Relaxed structures from a DFT study of Ti on Ru's site at the coherent twin boundary on (10-12) in Ru (P63/mmc)

They can include metastable forms and reference structures, such as a clean host or a free molecule. Learned potentials proposed many of the starting structures, and made any amorphous part.

A guest at one site (Ru263Ti), relaxed in r2SCAN:
264
Lattice="8.1128 -6.3332 0 8.1128 6.3332 0 0 0 34.8499" pbc="T T T"
Ru 2.704 -0.399 0.46
Ru 5.409 -0.398 0.462
Ru 8.114 -0.397 0.462
Ru 10.816 -0.397 0.462
Ru 13.521 -0.398 0.462
Ru 8.113 5.934 0.46
Ru 5.408 -4.147 0.98
Ru 8.114 -4.146 0.98
Ru 10.816 -4.146 0.98
Ru 5.409 2.186 0.98
Ru 8.112 2.184 0.981
Ru 10.818 2.184 0.981
Ru 4.055 -2.14 2.018
Ru 6.76 -2.139 2.017
Ru 9.465 -2.135 2.026
Ru 12.17 -2.139 2.017
Ru 6.762 4.193 2.018
Ru 9.465 4.193 2.015
Ru 1.352 0.46 2.564
Ru 4.056 0.453 2.559
Ru 6.762 0.455 2.558
Ru 9.465 0.455 2.566
Ru 12.168 0.455 2.558
Ru 14.874 0.453 2.559
Ru 5.408 -3.863 3.611
Ru 8.114 -3.859 3.618
Ru 10.816 -3.859 3.618
Ru 5.409 2.471 3.611
Ru 8.113 2.472 3.615
Ru 10.817 2.472 3.615
Ru 2.705 -1.269 4.107
Ru 5.407 -1.272 4.109
Ru 8.117 -1.274 4.113
Ru 10.813 -1.274 4.113
Ru 13.523 -1.272 4.109
Ru 8.112 5.064 4.107
Ru 1.352 0.722 5.188
Ru 4.054 0.721 5.191
Ru 6.763 0.717 5.193
Ru 9.465 0.709 5.216
Ru 12.167 0.717 5.193
Ru 14.876 0.721 5.191
Ru 4.056 -3.037 5.715
Ru 6.764 -3.038 5.713
Ru 9.465 -3.022 5.74
Ru 12.166 -3.038 5.713
Ru 6.761 3.296 5.715
Ru 9.465 3.296 5.723
Ru 2.705 -1.037 6.688
Ru 5.401 -1.047 6.68
Ru 8.105 -1.031 6.71
Ru 10.825 -1.031 6.71
Ru 13.529 -1.047 6.68
Ru 8.112 5.296 6.688
Ru 8.114 -4.652 7.322
Ru 2.703 1.681 7.322
Ru 5.404 1.706 7.333
Ru 8.105 1.702 7.326
Ru 10.825 1.702 7.326
Ru 13.525 1.706 7.333
Ru 9.465 -2.772 8.64
Ru 4.062 -2.739 8.64
Ru 6.776 -2.735 8.64
Ru 12.154 -2.735 8.64
Ru 1.352 -0.168 8.64
Ru 4.063 -0.155 8.64
Ru 6.686 -0.151 8.64
Ru 12.244 -0.151 8.64
Ru 14.867 -0.155 8.64
Ti 9.465 -0.146 8.64
Ru 6.755 3.594 8.64
Ru 9.465 3.568 8.64
Ru 5.404 1.706 9.946
Ru 13.525 1.706 9.946
Ru 8.114 -4.652 9.957
Ru 2.703 1.681 9.957
Ru 8.105 1.702 9.954
Ru 10.825 1.702 9.954
Ru 2.705 -1.037 10.591
Ru 5.401 -1.047 10.599
Ru 8.105 -1.031 10.569
Ru 10.825 -1.031 10.569
Ru 13.529 -1.047 10.599
Ru 8.112 5.296 10.591
Ru 9.465 -3.022 11.539
Ru 4.056 -3.037 11.565
Ru 6.764 -3.038 11.566
Ru 12.166 -3.038 11.566
Ru 6.761 3.296 11.565
Ru 9.465 3.296 11.556
Ru 1.352 0.722 12.091
Ru 4.054 0.721 12.088
Ru 6.763 0.717 12.087
Ru 9.465 0.709 12.063
Ru 12.167 0.717 12.087
Ru 14.876 0.721 12.088
Ru 2.705 -1.269 13.172
Ru 5.407 -1.272 13.17
Ru 8.117 -1.274 13.166
Ru 10.813 -1.274 13.166
Ru 13.523 -1.272 13.17
Ru 8.112 5.064 13.172
Ru 5.408 -3.863 13.668
Ru 8.114 -3.859 13.661
Ru 10.816 -3.859 13.661
Ru 5.409 2.471 13.668
Ru 8.113 2.472 13.664
Ru 10.817 2.472 13.664
Ru 1.352 0.46 14.716
Ru 4.056 0.453 14.72
Ru 6.762 0.455 14.721
Ru 9.465 0.455 14.713
Ru 12.168 0.455 14.721
Ru 14.874 0.453 14.72
Ru 4.055 -2.14 15.262
Ru 6.76 -2.139 15.262
Ru 9.465 -2.135 15.254
Ru 12.17 -2.139 15.262
Ru 6.762 4.193 15.262
Ru 9.465 4.193 15.264
Ru 5.408 -4.147 16.299
Ru 8.114 -4.146 16.299
Ru 10.816 -4.146 16.299
Ru 5.409 2.186 16.299
Ru 8.112 2.184 16.299
Ru 10.818 2.184 16.299
Ru 2.704 -0.399 16.819
Ru 5.409 -0.398 16.817
Ru 8.114 -0.397 16.817
Ru 10.816 -0.397 16.817
Ru 13.521 -0.398 16.817
Ru 8.113 5.934 16.819
Ru 4.056 -2.419 17.886
Ru 6.761 -2.417 17.884
Ru 9.465 -2.418 17.882
Ru 12.169 -2.417 17.884
Ru 6.761 3.915 17.886
Ru 9.465 3.916 17.885
Ru 6.761 -5.001 18.404
Ru 9.465 -5.002 18.404
Ru 4.056 1.332 18.404
Ru 6.761 1.331 18.403
Ru 9.465 1.332 18.404
Ru 12.169 1.331 18.403
Ru 2.704 -0.677 19.443
Ru 5.409 -0.676 19.441
Ru 8.112 -0.677 19.441
Ru 10.818 -0.677 19.441
Ru 13.521 -0.676 19.441
Ru 8.113 5.656 19.443
Ru 5.409 -3.27 19.982
Ru 8.113 -3.27 19.982
Ru 10.817 -3.27 19.982
Ru 5.408 3.063 19.982
Ru 8.113 3.064 19.982
Ru 10.817 3.064 19.982
Ru 1.352 1.044 21.041
Ru 4.057 1.045 21.04
Ru 6.761 1.045 21.04
Ru 9.465 1.044 21.04
Ru 12.169 1.045 21.04
Ru 14.873 1.045 21.04
Ru 4.057 -1.544 21.535
Ru 6.761 -1.544 21.534
Ru 9.465 -1.544 21.534
Ru 12.169 -1.544 21.534
Ru 6.761 4.789 21.535
Ru 9.465 4.789 21.534
Ru 5.409 -3.534 22.613
Ru 8.113 -3.534 22.613
Ru 10.817 -3.534 22.613
Ru 5.409 2.8 22.613
Ru 8.113 2.799 22.613
Ru 10.817 2.799 22.613
Ru 8.112 -6.115 23.145
Ru 2.705 0.218 23.145
Ru 5.408 0.218 23.144
Ru 8.113 0.218 23.145
Ru 10.817 0.218 23.145
Ru 13.522 0.218 23.144
Ru 4.056 -1.78 24.113
Ru 6.761 -1.779 24.114
Ru 9.465 -1.78 24.113
Ru 12.169 -1.779 24.114
Ru 6.761 4.553 24.113
Ru 9.465 4.553 24.114
Ru 6.761 -4.508 24.755
Ru 9.465 -4.508 24.755
Ru 4.056 1.825 24.755
Ru 6.761 1.824 24.755
Ru 9.465 1.825 24.755
Ru 12.169 1.824 24.755
Ru 5.408 -2.656 26.065
Ru 8.113 -2.656 26.065
Ru 10.817 -2.656 26.065
Ru 2.704 -0.067 26.065
Ru 5.408 -0.067 26.065
Ru 8.113 -0.066 26.065
Ru 10.817 -0.066 26.065
Ru 13.522 -0.067 26.065
Ru 5.409 3.677 26.065
Ru 8.112 3.677 26.065
Ru 10.818 3.677 26.065
Ru 8.113 6.266 26.065
Ru 6.761 -4.508 27.374
Ru 9.465 -4.508 27.375
Ru 4.056 1.825 27.374
Ru 6.761 1.824 27.374
Ru 9.465 1.825 27.375
Ru 12.169 1.824 27.374
Ru 4.056 -1.78 28.016
Ru 6.761 -1.779 28.015
Ru 9.465 -1.78 28.016
Ru 12.169 -1.779 28.015
Ru 6.761 4.553 28.016
Ru 9.465 4.553 28.015
Ru 8.112 -6.115 28.984
Ru 2.705 0.218 28.984
Ru 5.408 0.218 28.985
Ru 8.113 0.218 28.984
Ru 10.817 0.218 28.984
Ru 13.522 0.218 28.985
Ru 5.409 -3.534 29.516
Ru 8.113 -3.534 29.517
Ru 10.817 -3.534 29.517
Ru 5.409 2.8 29.516
Ru 8.113 2.799 29.516
Ru 10.817 2.799 29.516
Ru 4.057 -1.544 30.594
Ru 6.761 -1.544 30.595
Ru 9.465 -1.544 30.595
Ru 12.169 -1.544 30.595
Ru 6.761 4.789 30.594
Ru 9.465 4.789 30.595
Ru 1.352 1.044 31.088
Ru 4.057 1.045 31.09
Ru 6.761 1.045 31.09
Ru 9.465 1.044 31.089
Ru 12.169 1.045 31.09
Ru 14.873 1.045 31.09
Ru 5.409 -3.27 32.147
Ru 8.113 -3.27 32.147
Ru 10.817 -3.27 32.147
Ru 5.408 3.063 32.147
Ru 8.113 3.064 32.148
Ru 10.817 3.064 32.148
Ru 2.704 -0.677 32.687
Ru 5.409 -0.676 32.688
Ru 8.112 -0.677 32.688
Ru 10.818 -0.677 32.688
Ru 13.521 -0.676 32.688
Ru 8.113 5.656 32.687
Ru 6.761 -5.001 33.725
Ru 9.465 -5.002 33.725
Ru 4.056 1.332 33.725
Ru 6.761 1.331 33.726
Ru 9.465 1.332 33.725
Ru 12.169 1.331 33.726
Ru 4.056 -2.419 34.243
Ru 6.761 -2.417 34.245
Ru 9.465 -2.418 34.247
Ru 12.169 -2.417 34.245
Ru 6.761 3.915 34.243
Ru 9.465 3.916 34.244

A guest at one site (Ru263Ti), relaxed in r2SCAN:
264
Lattice="8.1128 -6.3332 0 8.1128 6.3332 0 0 0 34.8499" pbc="T T T"
Ru 2.705 -0.4 0.456
Ru 5.408 -0.397 0.459
Ru 8.112 -0.397 0.459
Ru 10.818 -0.397 0.459
Ru 13.522 -0.397 0.459
Ru 8.112 5.933 0.456
Ru 5.409 -4.146 0.978
Ru 8.112 -4.148 0.974
Ru 10.818 -4.148 0.974
Ru 5.408 2.187 0.978
Ru 8.113 2.185 0.976
Ru 10.817 2.185 0.976
Ru 4.056 -2.139 2.014
Ru 6.761 -2.137 2.014
Ru 9.465 -2.142 2.015
Ru 12.169 -2.137 2.014
Ru 6.761 4.194 2.014
Ru 9.465 4.198 2.017
Ru 1.352 0.456 2.557
Ru 4.057 0.455 2.561
Ru 6.76 0.456 2.555
Ru 9.465 0.454 2.557
Ru 12.17 0.456 2.555
Ru 14.873 0.455 2.561
Ru 5.407 -3.861 3.615
Ru 8.108 -3.862 3.603
Ru 10.821 -3.862 3.603
Ru 5.411 2.472 3.615
Ru 8.112 2.472 3.612
Ru 10.818 2.472 3.612
Ru 2.705 -1.27 4.106
Ru 5.411 -1.272 4.107
Ru 8.112 -1.269 4.106
Ru 10.818 -1.269 4.106
Ru 13.519 -1.272 4.107
Ru 8.112 5.063 4.106
Ru 1.352 0.732 5.193
Ru 4.059 0.719 5.18
Ru 6.759 0.723 5.185
Ru 9.465 0.721 5.187
Ru 12.17 0.723 5.185
Ru 14.871 0.719 5.18
Ru 4.057 -3.033 5.721
Ru 6.766 -3.035 5.722
Ru 9.465 -3.032 5.702
Ru 12.164 -3.035 5.722
Ru 6.76 3.3 5.721
Ru 9.465 3.305 5.718
Ru 2.702 -1.041 6.688
Ru 5.415 -1.04 6.69
Ru 8.105 -1.03 6.686
Ru 10.825 -1.03 6.686
Ru 13.515 -1.04 6.69
Ru 8.115 5.292 6.688
Ru 8.102 -4.684 7.287
Ru 2.716 1.649 7.287
Ru 5.402 1.694 7.33
Ru 8.117 1.706 7.327
Ru 10.813 1.706 7.327
Ru 13.528 1.694 7.33
Ru 4.057 -2.75 8.64
Ru 6.784 -2.729 8.64
Ti 9.465 -2.728 8.64
Ru 12.146 -2.729 8.64
Ru 1.352 -0.151 8.64
Ru 4.058 -0.169 8.64
Ru 9.465 -0.162 8.64
Ru 14.872 -0.169 8.64
Ru 6.768 -0.145 8.64
Ru 12.161 -0.145 8.64
Ru 6.76 3.583 8.64
Ru 9.465 3.59 8.64
Ru 5.402 1.694 9.95
Ru 13.528 1.694 9.95
Ru 8.102 -4.684 9.992
Ru 2.716 1.649 9.992
Ru 8.117 1.706 9.953
Ru 10.813 1.706 9.953
Ru 2.702 -1.041 10.591
Ru 5.415 -1.04 10.59
Ru 8.105 -1.03 10.593
Ru 10.825 -1.03 10.593
Ru 13.515 -1.04 10.59
Ru 8.115 5.292 10.591
Ru 4.057 -3.033 11.559
Ru 6.766 -3.035 11.557
Ru 9.465 -3.032 11.577
Ru 12.164 -3.035 11.557
Ru 6.76 3.3 11.559
Ru 9.465 3.305 11.561
Ru 1.352 0.732 12.086
Ru 4.059 0.719 12.099
Ru 6.759 0.723 12.094
Ru 9.465 0.721 12.093
Ru 12.17 0.723 12.094
Ru 14.871 0.719 12.099
Ru 2.705 -1.27 13.173
Ru 5.411 -1.272 13.172
Ru 8.112 -1.269 13.173
Ru 10.818 -1.269 13.173
Ru 13.519 -1.272 13.172
Ru 8.112 5.063 13.173
Ru 5.407 -3.861 13.664
Ru 8.108 -3.862 13.676
Ru 10.821 -3.862 13.676
Ru 5.411 2.472 13.664
Ru 8.112 2.472 13.668
Ru 10.818 2.472 13.668
Ru 1.352 0.456 14.722
Ru 4.057 0.455 14.719
Ru 6.76 0.456 14.724
Ru 9.465 0.454 14.722
Ru 12.17 0.456 14.724
Ru 14.873 0.455 14.719
Ru 4.056 -2.139 15.266
Ru 6.761 -2.137 15.266
Ru 9.465 -2.142 15.265
Ru 12.169 -2.137 15.266
Ru 6.761 4.194 15.266
Ru 9.465 4.198 15.262
Ru 5.409 -4.146 16.301
Ru 8.112 -4.148 16.305
Ru 10.818 -4.148 16.305
Ru 5.408 2.187 16.301
Ru 8.113 2.185 16.303
Ru 10.817 2.185 16.303
Ru 2.705 -0.4 16.823
Ru 5.408 -0.397 16.821
Ru 8.112 -0.397 16.82
Ru 10.818 -0.397 16.82
Ru 13.522 -0.397 16.821
Ru 8.112 5.933 16.823
Ru 4.056 -2.417 17.887
Ru 6.761 -2.418 17.889
Ru 9.465 -2.418 17.887
Ru 12.169 -2.418 17.889
Ru 6.761 3.916 17.887
Ru 9.465 3.915 17.888
Ru 6.76 -5.001 18.407
Ru 9.465 -5.003 18.407
Ru 4.057 1.332 18.407
Ru 6.761 1.332 18.407
Ru 9.465 1.333 18.405
Ru 12.169 1.332 18.407
Ru 2.705 -0.677 19.445
Ru 5.408 -0.677 19.445
Ru 8.113 -0.677 19.444
Ru 10.817 -0.677 19.444
Ru 13.522 -0.677 19.445
Ru 8.112 5.656 19.445
Ru 5.409 -3.27 19.985
Ru 8.113 -3.27 19.985
Ru 10.817 -3.27 19.985
Ru 5.408 3.063 19.985
Ru 8.113 3.063 19.984
Ru 10.817 3.063 19.984
Ru 1.352 1.045 21.042
Ru 4.056 1.044 21.042
Ru 6.761 1.045 21.041
Ru 9.465 1.045 21.042
Ru 12.169 1.045 21.041
Ru 14.874 1.044 21.042
Ru 4.057 -1.544 21.536
Ru 6.761 -1.544 21.537
Ru 9.465 -1.544 21.536
Ru 12.169 -1.544 21.537
Ru 6.761 4.789 21.536
Ru 9.465 4.789 21.536
Ru 5.408 -3.534 22.615
Ru 8.113 -3.534 22.615
Ru 10.817 -3.534 22.615
Ru 5.409 2.799 22.615
Ru 8.113 2.799 22.615
Ru 10.817 2.799 22.615
Ru 8.113 -6.115 23.147
Ru 2.704 0.218 23.147
Ru 5.408 0.218 23.147
Ru 8.113 0.218 23.146
Ru 10.817 0.218 23.146
Ru 13.521 0.218 23.147
Ru 4.056 -1.78 24.115
Ru 6.761 -1.779 24.114
Ru 9.465 -1.78 24.115
Ru 12.169 -1.779 24.114
Ru 6.761 4.553 24.115
Ru 9.465 4.553 24.114
Ru 6.761 -4.509 24.755
Ru 9.465 -4.508 24.755
Ru 4.056 1.824 24.755
Ru 6.761 1.824 24.755
Ru 9.465 1.824 24.755
Ru 12.169 1.824 24.755
Ru 5.409 -2.657 26.065
Ru 8.112 -2.656 26.065
Ru 10.818 -2.656 26.065
Ru 2.704 -0.067 26.065
Ru 5.409 -0.067 26.065
Ru 8.113 -0.067 26.065
Ru 10.817 -0.067 26.065
Ru 13.521 -0.067 26.065
Ru 5.408 3.676 26.065
Ru 8.113 3.677 26.065
Ru 10.817 3.677 26.065
Ru 8.113 6.266 26.065
Ru 6.761 -4.509 27.374
Ru 9.465 -4.508 27.374
Ru 4.056 1.824 27.374
Ru 6.761 1.824 27.374
Ru 9.465 1.824 27.374
Ru 12.169 1.824 27.374
Ru 4.056 -1.78 28.014
Ru 6.761 -1.779 28.015
Ru 9.465 -1.78 28.014
Ru 12.169 -1.779 28.015
Ru 6.761 4.553 28.014
Ru 9.465 4.553 28.015
Ru 8.113 -6.115 28.983
Ru 2.704 0.218 28.983
Ru 5.408 0.218 28.983
Ru 8.113 0.218 28.983
Ru 10.817 0.218 28.983
Ru 13.521 0.218 28.983
Ru 5.408 -3.534 29.514
Ru 8.113 -3.534 29.515
Ru 10.817 -3.534 29.515
Ru 5.409 2.799 29.514
Ru 8.113 2.799 29.515
Ru 10.817 2.799 29.515
Ru 4.057 -1.544 30.593
Ru 6.761 -1.544 30.593
Ru 9.465 -1.544 30.593
Ru 12.169 -1.544 30.593
Ru 6.761 4.789 30.593
Ru 9.465 4.789 30.593
Ru 1.352 1.045 31.087
Ru 4.056 1.044 31.087
Ru 6.761 1.045 31.088
Ru 9.465 1.045 31.088
Ru 12.169 1.045 31.088
Ru 14.874 1.044 31.087
Ru 5.409 -3.27 32.144
Ru 8.113 -3.27 32.145
Ru 10.817 -3.27 32.145
Ru 5.408 3.063 32.144
Ru 8.113 3.063 32.145
Ru 10.817 3.063 32.145
Ru 2.705 -0.677 32.684
Ru 5.408 -0.677 32.684
Ru 8.113 -0.677 32.685
Ru 10.817 -0.677 32.685
Ru 13.522 -0.677 32.684
Ru 8.112 5.656 32.684
Ru 6.76 -5.001 33.722
Ru 9.465 -5.003 33.722
Ru 4.057 1.332 33.722
Ru 6.761 1.332 33.723
Ru 9.465 1.333 33.724
Ru 12.169 1.332 33.723
Ru 4.056 -2.417 34.243
Ru 6.761 -2.418 34.241
Ru 9.465 -2.418 34.242
Ru 12.169 -2.418 34.241
Ru 6.761 3.916 34.243
Ru 9.465 3.915 34.241

A guest at one site (Ru263Ti), relaxed in r2SCAN:
264
Lattice="8.1128 -6.3332 0 8.1128 6.3332 0 0 0 34.8499" pbc="T T T"
Ru 2.706 -0.406 0.456
Ru 5.409 -0.407 0.459
Ru 8.113 -0.406 0.458
Ru 10.817 -0.407 0.459
Ru 13.52 -0.406 0.456
Ru 8.113 5.928 0.461
Ru 5.41 -4.153 0.972
Ru 8.113 -4.156 0.979
Ru 10.816 -4.153 0.972
Ru 5.409 2.175 0.977
Ru 8.113 2.181 0.981
Ru 10.817 2.175 0.977
Ru 4.057 -2.15 2.009
Ru 12.169 -2.15 2.009
Ru 6.761 -2.148 2.017
Ru 9.465 -2.148 2.017
Ru 6.761 4.185 2.014
Ru 9.464 4.185 2.014
Ru 1.349 0.444 2.551
Ru 4.062 0.44 2.56
Ru 6.759 0.446 2.555
Ru 9.467 0.446 2.555
Ru 12.164 0.44 2.56
Ru 14.877 0.444 2.551
Ru 5.404 -3.874 3.605
Ru 8.113 -3.871 3.617
Ru 10.821 -3.874 3.605
Ru 5.41 2.466 3.617
Ru 8.113 2.462 3.61
Ru 10.816 2.466 3.617
Ru 2.706 -1.286 4.1
Ru 5.406 -1.277 4.109
Ru 8.113 -1.281 4.114
Ru 10.819 -1.277 4.109
Ru 13.519 -1.286 4.1
Ru 8.113 5.058 4.12
Ru 1.355 0.695 5.181
Ru 4.057 0.709 5.188
Ru 6.764 0.705 5.192
Ru 9.462 0.705 5.192
Ru 12.169 0.709 5.188
Ru 14.871 0.695 5.181
Ru 4.057 -3.041 5.715
Ru 6.749 -3.039 5.699
Ru 9.476 -3.039 5.699
Ru 12.169 -3.041 5.715
Ru 6.761 3.285 5.709
Ru 9.464 3.285 5.709
Ru 8.113 -1.069 6.694
Ru 2.704 -1.04 6.681
Ru 5.413 -1.046 6.7
Ru 10.813 -1.046 6.7
Ru 13.522 -1.04 6.681
Ru 8.113 5.273 6.691
Ti 8.113 -4.562 7.324
Ru 2.74 1.695 7.337
Ru 5.405 1.694 7.332
Ru 8.113 1.705 7.339
Ru 10.821 1.694 7.332
Ru 13.486 1.695 7.337
Ru 4.043 -2.756 8.639
Ru 12.183 -2.756 8.639
Ru 4.042 -0.165 8.642
Ru 12.184 -0.165 8.642
Ru 1.365 -0.14 8.623
Ru 6.779 -0.145 8.635
Ru 9.446 -0.145 8.635
Ru 14.861 -0.14 8.623
Ru 6.737 -2.717 8.711
Ru 9.489 -2.717 8.711
Ru 6.766 3.584 8.651
Ru 9.459 3.584 8.651
Ru 2.701 1.702 9.947
Ru 13.525 1.702 9.947
Ru 8.113 -4.663 9.988
Ru 5.409 1.691 9.958
Ru 8.113 1.7 9.956
Ru 10.817 1.691 9.958
Ru 2.698 -1.024 10.597
Ru 5.413 -1.018 10.591
Ru 8.113 -1.034 10.591
Ru 10.812 -1.018 10.591
Ru 13.527 -1.024 10.597
Ru 8.113 5.331 10.574
Ru 4.057 -3.022 11.559
Ru 6.757 -3.022 11.56
Ru 9.469 -3.022 11.56
Ru 12.169 -3.022 11.559
Ru 6.764 3.315 11.554
Ru 9.461 3.315 11.554
Ru 1.358 0.722 12.104
Ru 4.057 0.729 12.089
Ru 6.76 0.732 12.098
Ru 9.466 0.732 12.098
Ru 12.169 0.729 12.089
Ru 14.868 0.722 12.104
Ru 2.705 -1.259 13.168
Ru 5.408 -1.26 13.171
Ru 8.113 -1.263 13.169
Ru 10.817 -1.26 13.171
Ru 13.521 -1.259 13.168
Ru 8.113 5.066 13.17
Ru 8.113 -3.854 13.67
Ru 5.407 -3.848 13.668
Ru 10.819 -3.848 13.668
Ru 5.41 2.481 13.663
Ru 8.113 2.488 13.661
Ru 10.815 2.481 13.663
Ru 1.353 0.462 14.726
Ru 4.057 0.461 14.723
Ru 6.761 0.463 14.724
Ru 9.464 0.463 14.724
Ru 12.169 0.461 14.723
Ru 14.872 0.462 14.726
Ru 4.057 -2.131 15.262
Ru 6.761 -2.132 15.263
Ru 9.465 -2.132 15.263
Ru 12.169 -2.131 15.262
Ru 6.761 4.202 15.264
Ru 9.465 4.202 15.264
Ru 5.408 -4.139 16.302
Ru 8.113 -4.139 16.301
Ru 10.817 -4.139 16.302
Ru 5.409 2.196 16.298
Ru 8.113 2.191 16.303
Ru 10.817 2.196 16.298
Ru 2.704 -0.39 16.82
Ru 5.408 -0.391 16.821
Ru 8.113 -0.389 16.819
Ru 10.817 -0.391 16.821
Ru 13.521 -0.39 16.82
Ru 8.113 5.941 16.821
Ru 4.056 -2.412 17.887
Ru 6.761 -2.411 17.886
Ru 9.465 -2.411 17.886
Ru 12.17 -2.412 17.887
Ru 6.76 3.922 17.886
Ru 9.465 3.922 17.886
Ru 6.761 -4.996 18.406
Ru 9.465 -4.996 18.406
Ru 4.057 1.337 18.406
Ru 6.76 1.336 18.406
Ru 9.465 1.336 18.406
Ru 12.169 1.337 18.406
Ru 2.704 -0.672 19.444
Ru 5.409 -0.671 19.442
Ru 8.113 -0.672 19.443
Ru 10.817 -0.671 19.442
Ru 13.522 -0.672 19.444
Ru 8.113 5.661 19.443
Ru 5.409 -3.265 19.984
Ru 8.113 -3.265 19.983
Ru 10.817 -3.265 19.984
Ru 5.408 3.069 19.982
Ru 8.113 3.068 19.984
Ru 10.817 3.069 19.982
Ru 1.352 1.049 21.041
Ru 4.056 1.049 21.041
Ru 6.76 1.049 21.041
Ru 9.465 1.049 21.041
Ru 12.169 1.049 21.041
Ru 14.873 1.049 21.041
Ru 4.057 -1.541 21.535
Ru 6.761 -1.541 21.535
Ru 9.465 -1.541 21.535
Ru 12.169 -1.541 21.535
Ru 6.761 4.792 21.535
Ru 9.465 4.792 21.535
Ru 5.409 -3.531 22.613
Ru 8.113 -3.531 22.614
Ru 10.817 -3.531 22.613
Ru 5.409 2.802 22.614
Ru 8.113 2.802 22.613
Ru 10.817 2.802 22.614
Ru 8.113 -6.113 23.144
Ru 2.704 0.22 23.145
Ru 5.409 0.22 23.144
Ru 8.113 0.22 23.145
Ru 10.817 0.22 23.144
Ru 13.521 0.22 23.145
Ru 4.056 -1.777 24.114
Ru 6.761 -1.778 24.114
Ru 9.465 -1.778 24.114
Ru 12.169 -1.777 24.114
Ru 6.761 4.556 24.114
Ru 9.465 4.556 24.114
Ru 6.761 -4.509 24.755
Ru 9.465 -4.509 24.755
Ru 4.056 1.824 24.755
Ru 6.761 1.824 24.755
Ru 9.465 1.824 24.755
Ru 12.169 1.824 24.755
Ru 5.409 -2.657 26.063
Ru 8.113 -2.657 26.063
Ru 10.817 -2.657 26.063
Ru 2.704 -0.068 26.063
Ru 5.409 -0.068 26.065
Ru 8.113 -0.068 26.063
Ru 10.817 -0.068 26.065
Ru 13.521 -0.068 26.063
Ru 5.409 3.676 26.063
Ru 8.113 3.676 26.063
Ru 10.817 3.676 26.063
Ru 8.113 6.265 26.065
Ru 6.761 -4.51 27.373
Ru 9.465 -4.51 27.373
Ru 4.056 1.822 27.373
Ru 6.761 1.823 27.373
Ru 9.465 1.823 27.373
Ru 12.169 1.822 27.373
Ru 4.056 -1.783 28.014
Ru 6.761 -1.784 28.014
Ru 9.465 -1.784 28.014
Ru 12.169 -1.783 28.014
Ru 6.76 4.55 28.014
Ru 9.465 4.55 28.014
Ru 8.113 -6.12 28.982
Ru 2.704 0.214 28.982
Ru 5.408 0.214 28.98
Ru 8.113 0.214 28.983
Ru 10.817 0.214 28.98
Ru 13.521 0.214 28.982
Ru 5.409 -3.539 29.514
Ru 8.113 -3.539 29.514
Ru 10.817 -3.539 29.514
Ru 5.409 2.794 29.514
Ru 8.113 2.794 29.513
Ru 10.817 2.794 29.514
Ru 4.056 -1.55 30.592
Ru 6.761 -1.55 30.593
Ru 9.464 -1.55 30.593
Ru 12.169 -1.55 30.592
Ru 6.761 4.783 30.592
Ru 9.465 4.783 30.592
Ru 1.353 1.039 31.087
Ru 4.057 1.039 31.086
Ru 6.76 1.038 31.086
Ru 9.465 1.038 31.086
Ru 12.169 1.039 31.086
Ru 14.873 1.039 31.087
Ru 5.408 -3.276 32.145
Ru 8.113 -3.276 32.144
Ru 10.817 -3.276 32.145
Ru 5.409 3.057 32.144
Ru 8.113 3.057 32.145
Ru 10.817 3.057 32.144
Ru 2.703 -0.683 32.684
Ru 5.409 -0.684 32.684
Ru 8.113 -0.681 32.686
Ru 10.816 -0.684 32.684
Ru 13.522 -0.683 32.684
Ru 8.113 5.65 32.685
Ru 6.761 -5.009 33.722
Ru 9.464 -5.009 33.722
Ru 4.057 1.323 33.721
Ru 6.762 1.324 33.722
Ru 9.464 1.324 33.722
Ru 12.169 1.323 33.721
Ru 4.056 -2.427 34.241
Ru 6.76 -2.426 34.242
Ru 9.465 -2.426 34.242
Ru 12.17 -2.427 34.241
Ru 6.761 3.907 34.241
Ru 9.465 3.907 34.241
